Relaxed structures from a DFT study of P on Ge's site at the 30° Shockley partial in Ge (Fd-3m)

They can include metastable forms and reference structures, such as a clean host or a free molecule. Learned potentials proposed many of the starting structures, and made any amorphous part.

The defect in the dipole's cell (Ge575P, charge +1), relaxed in r2SCAN:
576
Lattice="21.4749 -19.7064 0.976 20.3655 19.7064 -0.8394 0 0 16.0607" pbc="T T T"
Ge 12.514 9.423 -0.337
Ge 28.776 10.237 -0.274
Ge 17.224 6.145 -0.162
Ge 26.488 6.966 -0.198
Ge 26.471 9.414 -0.199
Ge 14.853 10.237 -0.214
Ge 14.88 12.708 -0.189
Ge 17.28 3.687 -0.094
Ge 24.257 3.687 -0.077
Ge 24.186 6.14 -0.136
Ge 19.546 6.959 -0.134
Ge 19.525 9.417 -0.149
Ge 21.845 10.235 -0.146
Ge 21.853 12.693 -0.114
Ge 17.22 13.517 -0.124
Ge 24.168 13.513 -0.143
Ge 24.205 15.969 -0.075
Ge 21.951 2.86 -0.049
Ge 17.281 15.979 -0.044
Ge 19.621 16.808 -0.021
Ge 19.746 -0.416 0.087
Ge 15.2 0.405 0.073
Ge 22.046 0.404 0.063
Ge 12.935 -0.43 0.153
Ge 12.97 -2.901 0.287
Ge 26.888 -2.867 0.265
Ge 29.328 -6.949 0.425
Ge 10.749 -6.305 0.46
Ge 31.663 -6.093 0.527
Ge 10.742 -3.898 0.459
Ge 31.667 -3.596 0.461
Ge 8.415 -7.034 0.59
Ge 6.142 -2.899 0.702
Ge 34.033 -2.825 0.882
Ge 6.203 -0.413 0.878
Ge 3.947 0.426 0.976
Ge 41.295 -0.426 1.111
Ge 39.011 0.418 1.172
Ge 4.232 2.885 1.203
Ge 34.265 -0.37 1.348
Ge 6.602 3.686 1.282
Ge 6.648 6.153 1.368
Ge 34.562 3.784 1.515
Ge 34.593 6.218 1.532
Ge 8.997 6.939 1.58
Ge 11.347 10.269 1.641
Ge 32.243 2.998 1.739
Ge 13.712 6.136 1.747
Ge 29.955 6.985 1.666
Ge 29.953 9.434 1.709
Ge 9.6 -0.655 1.793
Ge 11.434 2.809 1.753
Ge 13.754 3.67 1.831
Ge 27.728 3.718 1.845
Ge 27.656 6.165 1.801
Ge 16.04 6.96 1.828
Ge 16.028 9.424 1.807
Ge 25.311 10.228 1.818
Ge 25.313 12.678 1.845
Ge 18.459 2.862 1.938
Ge 25.432 2.863 1.937
Ge 20.772 3.681 1.942
Ge 20.711 6.137 1.883
Ge 23.023 6.957 1.871
Ge 23 9.411 1.859
Ge 18.358 10.238 1.855
Ge 18.375 12.7 1.887
Ge 20.701 13.518 1.903
Ge 30.084 -0.404 2.005
Ge 25.555 0.409 2.014
Ge 20.753 15.976 1.979
Ge 23.076 16.806 1.957
Ge 16.286 -0.42 2.134
Ge 23.253 -0.417 2.06
Ge 11.748 0.382 2.133
Ge 18.586 0.408 2.091
Ge 18.767 -16.816 2.191
Ge 21.089 -15.984 2.171
Ge 21.141 -13.526 2.247
Ge 21.069 -3.688 2.209
Ge 16.421 -2.876 2.225
Ge 23.382 -2.871 2.213
Ge 16.537 -12.682 2.305
Ge 23.467 -12.707 2.264
Ge 16.528 -10.233 2.331
Ge 23.482 -10.245 2.296
Ge 18.84 -9.416 2.293
Ge 25.812 -9.432 2.344
Ge 18.814 -6.963 2.279
Ge 25.799 -6.968 2.322
Ge 14.174 -6.166 2.346
Ge 21.128 -6.145 2.268
Ge 14.129 -3.711 2.292
Ge 28.083 -3.681 2.317
Ge 28.128 -6.148 2.404
Ge 9.582 -3.012 2.433
Ge 30.405 -2.829 2.396
Ge 32.226 0.634 2.369
Ge 30.493 -10.28 2.51
Ge 11.898 -9.461 2.454
Ge 11.883 -7.021 2.481
Ge 32.844 -6.95 2.571
Ge 7.256 -6.221 2.612
Ge 7.278 -3.782 2.655
Ge 35.19 -6.159 2.783
Ge 7.578 0.373 2.802
Ge 35.236 -3.689 2.87
Ge 37.608 -2.895 2.948
Ge 2.831 -0.428 2.978
Ge 0.547 0.416 3.039
Ge 37.897 -0.437 3.174
Ge 35.641 0.404 3.273
Ge 7.8 2.821 3.271
Ge 35.711 2.887 3.448
Ge 10.176 6.08 3.624
Ge 33.442 6.992 3.567
Ge 10.172 3.583 3.686
P 31.102 3.87 3.69
Ge 31.098 6.243 3.692
Ge 12.511 6.938 3.726
Ge 12.515 9.423 3.679
Ge 28.787 10.234 3.733
Ge 26.498 6.972 3.821
Ge 26.475 9.422 3.815
Ge 14.851 10.243 3.802
Ge 14.873 12.716 3.83
Ge 14.949 2.854 3.884
Ge 28.894 2.905 3.859
Ge 17.272 3.68 3.923
Ge 24.253 3.686 3.931
Ge 17.216 6.14 3.854
Ge 24.194 6.141 3.876
Ge 19.539 6.957 3.881
Ge 19.523 9.416 3.865
Ge 21.843 10.236 3.869
Ge 21.859 12.695 3.898
Ge 17.214 13.519 3.899
Ge 24.178 13.514 3.87
Ge 24.226 15.973 3.934
Ge 28.931 0.416 3.997
Ge 21.95 2.86 3.959
Ge 17.267 15.981 3.982
Ge 19.605 16.808 4.001
Ge 19.793 -0.415 4.088
Ge 26.646 -0.395 4.078
Ge 15.074 0.401 4.122
Ge 22.092 0.406 4.064
Ge 22.219 -16.818 4.172
Ge 17.646 -15.974 4.225
Ge 24.56 -15.988 4.195
Ge 17.592 -3.698 4.232
Ge 24.567 -3.686 4.245
Ge 19.895 -2.871 4.204
Ge 12.766 -0.456 4.232
Ge 17.678 -13.518 4.293
Ge 24.62 -13.527 4.275
Ge 19.994 -12.697 4.265
Ge 26.961 -12.716 4.341
Ge 19.998 -10.238 4.296
Ge 15.363 -9.433 4.35
Ge 22.318 -9.421 4.3
Ge 15.341 -6.979 4.342
Ge 22.297 -6.962 4.285
Ge 17.649 -6.154 4.288
Ge 24.621 -6.147 4.314
Ge 12.972 -2.903 4.308
Ge 26.886 -2.851 4.285
Ge 13.055 -10.274 4.432
Ge 26.986 -10.246 4.366
Ge 29.334 -6.949 4.439
Ge 29.326 -9.434 4.488
Ge 10.701 -6.173 4.484
Ge 31.673 -6.097 4.538
Ge 10.684 -3.71 4.491
Ge 31.686 -3.602 4.474
Ge 8.409 -7.024 4.601
Ge 6.186 -2.928 4.708
Ge 6.4 -0.461 4.824
Ge 34.071 -2.847 4.878
Ge 4.098 0.406 4.941
Ge 32.299 0.632 4.916
Ge 41.228 -0.427 5.172
Ge 38.942 0.416 5.246
Ge 4.254 2.875 5.207
Ge 34.45 -0.408 5.257
Ge 6.616 3.677 5.277
Ge 6.657 6.148 5.373
Ge 34.582 3.794 5.457
Ge 32.274 2.999 5.568
Ge 34.602 6.225 5.558
Ge 9.003 6.937 5.59
Ge 29.95 6.99 5.745
Ge 29.952 9.438 5.723
Ge 11.346 10.27 5.657
Ge 11.403 2.792 5.783
Ge 13.7 6.124 5.767
Ge 27.65 6.166 5.83
Ge 16.032 6.952 5.844
Ge 16.026 9.418 5.82
Ge 25.31 10.225 5.835
Ge 30.266 -0.372 5.939
Ge 18.463 2.863 5.95
Ge 25.424 2.864 5.938
Ge 13.737 3.652 5.852
Ge 27.721 3.718 5.879
Ge 20.713 6.138 5.895
Ge 23.025 6.956 5.883
Ge 22.999 9.41 5.872
Ge 18.357 10.232 5.869
Ge 18.379 12.694 5.899
Ge 25.307 12.674 5.866
Ge 20.706 13.516 5.915
Ge 20.775 3.682 5.954
Ge 20.761 15.975 5.986
Ge 23.087 16.807 5.963
Ge 16.324 -0.421 6.098
Ge 23.224 -0.418 6.107
Ge 18.614 0.409 6.073
Ge 25.515 0.411 6.084
Ge 18.754 -16.817 6.219
Ge 21.08 -15.983 6.196
Ge 21.066 -3.689 6.226
Ge 16.426 -2.877 6.231
Ge 23.377 -2.871 6.231
Ge 21.136 -13.524 6.267
Ge 16.543 -12.677 6.316
Ge 23.463 -12.701 6.282
Ge 16.529 -10.229 6.348
Ge 23.483 -10.239 6.312
Ge 18.841 -9.415 6.309
Ge 18.812 -6.962 6.299
Ge 25.807 -6.958 6.337
Ge 21.126 -6.145 6.286
Ge 14.135 -3.715 6.312
Ge 28.103 -3.661 6.33
Ge 11.574 0.356 6.256
Ge 11.899 -9.465 6.445
Ge 25.814 -9.425 6.361
Ge 11.887 -7.027 6.442
Ge 14.18 -6.169 6.354
Ge 28.14 -6.134 6.414
Ge 30.44 -2.81 6.401
Ge 30.494 -10.282 6.525
Ge 32.838 -6.949 6.592
Ge 7.248 -6.227 6.632
Ge 9.549 -3.001 6.582
Ge 7.255 -3.79 6.704
Ge 35.182 -6.156 6.807
Ge 35.224 -3.685 6.904
Ge 2.899 -0.425 6.934
Ge 7.391 0.41 6.926
Ge 37.585 -2.886 6.975
Ge 0.613 0.416 7.008
Ge 37.742 -0.417 7.239
Ge 9.529 -0.649 7.257
Ge 7.763 2.844 7.306
Ge 35.44 0.449 7.363
Ge 35.632 2.915 7.468
Ge 10.167 6.084 7.644
Ge 33.438 7.02 7.587
Ge 10.153 3.589 7.708
Ge 31.137 3.719 7.686
Ge 31.145 6.175 7.709
Ge 12.505 6.938 7.742
Ge 12.514 9.422 7.693
Ge 28.776 10.238 7.742
Ge 26.487 6.966 7.846
Ge 26.471 9.414 7.831
Ge 14.853 10.237 7.815
Ge 14.88 12.707 7.839
Ge 14.965 2.853 7.896
Ge 28.862 2.89 7.884
Ge 17.28 3.688 7.936
Ge 24.255 3.687 7.943
Ge 17.224 6.146 7.867
Ge 24.185 6.14 7.893
Ge 19.545 6.96 7.896
Ge 19.525 9.418 7.881
Ge 21.844 10.235 7.885
Ge 21.852 12.693 7.916
Ge 17.22 13.517 7.906
Ge 24.168 13.513 7.888
Ge 29.069 0.443 7.957
Ge 21.949 2.86 7.972
Ge 17.281 15.978 7.986
Ge 24.205 15.969 7.955
Ge 19.621 16.808 8.009
Ge 19.746 -0.416 8.116
Ge 26.762 -0.415 8.062
Ge 15.199 0.405 8.103
Ge 22.045 0.405 8.092
Ge 22.233 -16.818 8.18
Ge 17.599 -15.98 8.238
Ge 24.572 -15.99 8.2
Ge 17.587 -3.691 8.249
Ge 19.89 -2.87 8.221
Ge 12.935 -0.43 8.183
Ge 17.663 -13.522 8.313
Ge 24.626 -13.529 8.283
Ge 19.983 -12.702 8.283
Ge 19.995 -10.243 8.312
Ge 22.316 -9.424 8.316
Ge 22.299 -6.965 8.299
Ge 17.642 -6.147 8.305
Ge 24.622 -6.15 8.327
Ge 24.566 -3.69 8.258
Ge 12.97 -2.901 8.316
Ge 26.889 -2.867 8.298
Ge 26.967 -12.724 8.351
Ge 26.988 -10.252 8.379
Ge 15.366 -9.424 8.367
Ge 15.336 -6.974 8.36
Ge 13.055 -10.24 8.45
Ge 29.325 -9.435 8.502
Ge 29.328 -6.95 8.456
Ge 10.749 -6.304 8.489
Ge 10.742 -3.897 8.488
Ge 31.67 -3.597 8.499
Ge 8.415 -7.033 8.608
Ge 31.664 -6.094 8.558
Ge 6.142 -2.899 8.732
Ge 34.04 -2.836 8.912
Ge 6.202 -0.413 8.908
Ge 3.946 0.426 9.007
Ge 41.292 -0.426 9.141
Ge 39.008 0.417 9.203
Ge 4.23 2.884 9.234
Ge 6.6 3.685 9.313
Ge 34.261 -0.389 9.382
Ge 6.647 6.153 9.399
Ge 34.561 3.773 9.527
Ge 34.589 6.211 9.573
Ge 8.996 6.938 9.61
Ge 32.262 2.995 9.738
Ge 29.953 7.015 9.71
Ge 29.946 9.452 9.726
Ge 11.346 10.268 9.671
Ge 9.6 -0.656 9.823
Ge 11.435 2.809 9.784
Ge 13.712 6.136 9.777
Ge 27.664 6.157 9.837
Ge 16.029 9.425 9.838
Ge 25.313 10.228 9.849
Ge 13.756 3.67 9.863
Ge 27.704 3.704 9.896
Ge 20.712 6.137 9.913
Ge 16.04 6.96 9.859
Ge 23.024 6.956 9.902
Ge 23.002 9.41 9.888
Ge 18.358 10.238 9.886
Ge 18.375 12.699 9.918
Ge 25.314 12.677 9.874
Ge 20.701 13.518 9.934
Ge 25.549 0.409 10.048
Ge 18.462 2.863 9.966
Ge 25.415 2.864 9.957
Ge 20.775 3.682 9.97
Ge 20.753 15.976 10.009
Ge 23.076 16.805 9.988
Ge 23.25 -0.419 10.09
Ge 30.091 -0.398 10.051
Ge 18.587 0.409 10.121
Ge 18.752 -16.816 10.218
Ge 21.078 -15.986 10.199
Ge 21.067 -3.69 10.239
Ge 23.38 -2.873 10.243
Ge 16.287 -0.418 10.164
Ge 11.749 0.382 10.163
Ge 21.138 -13.527 10.278
Ge 16.529 -12.683 10.337
Ge 23.465 -12.71 10.294
Ge 23.48 -10.248 10.326
Ge 18.84 -9.417 10.323
Ge 18.814 -6.963 10.309
Ge 21.127 -6.146 10.298
Ge 14.13 -3.709 10.322
Ge 16.422 -2.874 10.255
Ge 16.528 -10.233 10.363
Ge 25.81 -9.435 10.374
Ge 25.797 -6.971 10.353
Ge 14.175 -6.163 10.377
Ge 28.126 -6.15 10.435
Ge 28.083 -3.684 10.35
Ge 30.403 -2.826 10.429
Ge 32.239 0.64 10.385
Ge 30.492 -10.281 10.541
Ge 11.898 -9.457 10.488
Ge 11.884 -7.019 10.51
Ge 9.583 -3.013 10.463
Ge 32.843 -6.952 10.602
Ge 7.258 -6.225 10.638
Ge 7.279 -3.785 10.683
Ge 35.192 -6.166 10.813
Ge 7.577 0.371 10.832
Ge 35.24 -3.699 10.901
Ge 37.608 -2.897 10.979
Ge 2.829 -0.428 11.008
Ge 0.544 0.415 11.069
Ge 37.894 -0.439 11.204
Ge 35.638 0.398 11.304
Ge 7.8 2.82 11.302
Ge 35.697 2.883 11.479
Ge 33.431 7.017 11.597
Ge 10.172 3.582 11.716
Ge 31.094 3.883 11.721
Ge 10.176 6.079 11.654
Ge 31.096 6.289 11.722
Ge 12.515 9.423 11.71
Ge 12.511 6.938 11.756
Ge 26.478 9.42 11.845
Ge 14.851 10.242 11.834
Ge 28.788 10.238 11.764
Ge 14.953 2.855 11.915
Ge 28.868 2.886 11.894
Ge 17.218 6.14 11.884
Ge 24.197 6.14 11.906
Ge 19.541 6.956 11.912
Ge 26.501 6.971 11.852
Ge 19.525 9.416 11.895
Ge 21.845 10.235 11.899
Ge 14.873 12.715 11.863
Ge 21.86 12.694 11.928
Ge 17.213 13.519 11.93
Ge 24.179 13.513 11.9
Ge 28.9 0.416 12.027
Ge 21.949 2.861 11.99
Ge 17.277 3.68 11.954
Ge 24.25 3.685 11.961
Ge 17.267 15.98 12.013
Ge 24.226 15.972 11.964
Ge 19.605 16.808 12.032
Ge 19.794 -0.414 12.118
Ge 26.636 -0.419 12.108
Ge 22.092 0.407 12.095
Ge 22.21 -16.818 12.201
Ge 24.553 -15.99 12.225
Ge 19.897 -2.869 12.235
Ge 15.075 0.402 12.152
Ge 17.632 -15.979 12.256
Ge 17.673 -13.522 12.324
Ge 24.618 -13.528 12.305
Ge 19.988 -12.701 12.295
Ge 19.994 -10.242 12.327
Ge 22.314 -9.427 12.33
Ge 22.292 -6.969 12.315
Ge 24.614 -6.157 12.344
Ge 17.653 -6.147 12.318
Ge 17.595 -3.694 12.263
Ge 24.558 -3.699 12.275
Ge 12.972 -2.902 12.339
Ge 26.872 -2.867 12.315
Ge 12.767 -0.455 12.262
Ge 26.958 -12.718 12.372
Ge 26.985 -10.247 12.396
Ge 15.37 -9.418 12.38
Ge 15.347 -6.969 12.372
Ge 13.072 -10.26 12.462
Ge 29.324 -9.435 12.519
Ge 29.333 -6.951 12.469
Ge 10.701 -6.172 12.515
Ge 10.684 -3.71 12.521
Ge 31.686 -3.604 12.504
Ge 8.409 -7.022 12.631
Ge 31.672 -6.098 12.568
Ge 6.188 -2.933 12.738
Ge 34.074 -2.859 12.907
Ge 6.401 -0.464 12.854
Ge 4.098 0.404 12.971
Ge 32.31 0.635 12.954
Ge 41.226 -0.427 13.203
Ge 4.252 2.874 13.235
Ge 34.446 -0.426 13.283
Ge 38.94 0.415 13.277
Ge 6.614 3.676 13.307
Ge 6.657 6.147 13.403
Ge 34.585 3.782 13.507
Ge 32.296 2.986 13.635
Ge 34.596 6.218 13.576
Ge 9.002 6.937 13.62
Ge 11.345 10.27 13.687
Ge 11.404 2.792 13.813
Ge 13.701 6.124 13.797
Ge 29.949 7.019 13.762
Ge 29.946 9.455 13.767
Ge 30.264 -0.372 13.949
Ge 13.738 3.652 13.882
Ge 27.698 3.707 13.891
Ge 20.715 6.138 13.926
Ge 27.658 6.159 13.854
Ge 16.033 6.951 13.875
Ge 23.026 6.955 13.912
Ge 16.026 9.418 13.851
Ge 23.001 9.409 13.903
Ge 18.358 10.232 13.9
Ge 25.312 10.225 13.864
Ge 18.38 12.693 13.929
Ge 25.308 12.673 13.897
Ge 20.707 13.515 13.945
Ge 18.467 2.864 13.983
Ge 25.41 2.865 13.978
Ge 20.78 3.682 13.988
Ge 20.762 15.975 14.016
Ge 23.087 16.806 13.993
Ge 16.325 -0.42 14.13
Ge 23.222 -0.42 14.138
Ge 18.616 0.41 14.104
Ge 25.511 0.41 14.11
Ge 21.073 -15.984 14.228
Ge 18.745 -16.818 14.251
Ge 21.133 -13.525 14.297
Ge 16.536 -12.679 14.345
Ge 23.46 -12.703 14.313
Ge 23.481 -10.242 14.342
Ge 18.841 -9.416 14.339
Ge 18.812 -6.962 14.329
Ge 21.125 -6.147 14.317
Ge 14.136 -3.712 14.343
Ge 21.064 -3.691 14.257
Ge 16.428 -2.875 14.262
Ge 23.375 -2.874 14.261
Ge 11.574 0.356 14.287
Ge 16.53 -10.23 14.376
Ge 25.812 -9.428 14.391
Ge 25.805 -6.962 14.367
Ge 14.181 -6.166 14.384
Ge 28.137 -6.137 14.444
Ge 28.1 -3.666 14.357
Ge 30.433 -2.807 14.427
Ge 11.898 -9.461 14.472
Ge 11.889 -7.025 14.473
Ge 30.494 -10.282 14.555
Ge 32.837 -6.949 14.622
Ge 9.55 -3.002 14.613
Ge 7.251 -6.232 14.667
Ge 7.257 -3.794 14.736
Ge 35.181 -6.156 14.841
Ge 35.222 -3.684 14.937
Ge 37.584 -2.886 15.006
Ge 2.899 -0.426 14.965
Ge 0.614 0.416 15.039
Ge 7.391 0.409 14.956
Ge 9.529 -0.65 15.287
Ge 37.743 -0.417 15.271
Ge 7.763 2.844 15.335
Ge 35.44 0.45 15.382
Ge 35.64 2.916 15.507
Ge 33.437 7.019 15.605
Ge 10.153 3.589 15.738
Ge 31.138 3.719 15.723
Ge 10.167 6.084 15.674
Ge 31.144 6.174 15.717
Ge 12.505 6.938 15.773
Ge 14.965 2.853 15.926
Ge 28.862 2.888 15.89
Ge 29.068 0.442 15.969
Ge 26.761 -0.416 16.086
Ge 22.234 -16.818 16.209
Ge 24.573 -15.991 16.229
Ge 17.606 -15.98 16.283
Ge 17.664 -13.522 16.34
Ge 24.627 -13.529 16.312
Ge 19.983 -12.702 16.313
Ge 19.995 -10.243 16.342
Ge 22.316 -9.424 16.347
Ge 22.298 -6.965 16.33
Ge 17.642 -6.147 16.335
Ge 17.586 -3.691 16.28
Ge 24.565 -3.69 16.287
Ge 19.89 -2.87 16.252
Ge 26.967 -12.724 16.381
Ge 26.988 -10.252 16.409
Ge 15.365 -9.425 16.395
Ge 15.336 -6.974 16.39
Ge 24.622 -6.15 16.357
Ge 13.054 -10.241 16.476
Ge 29.325 -9.434 16.533
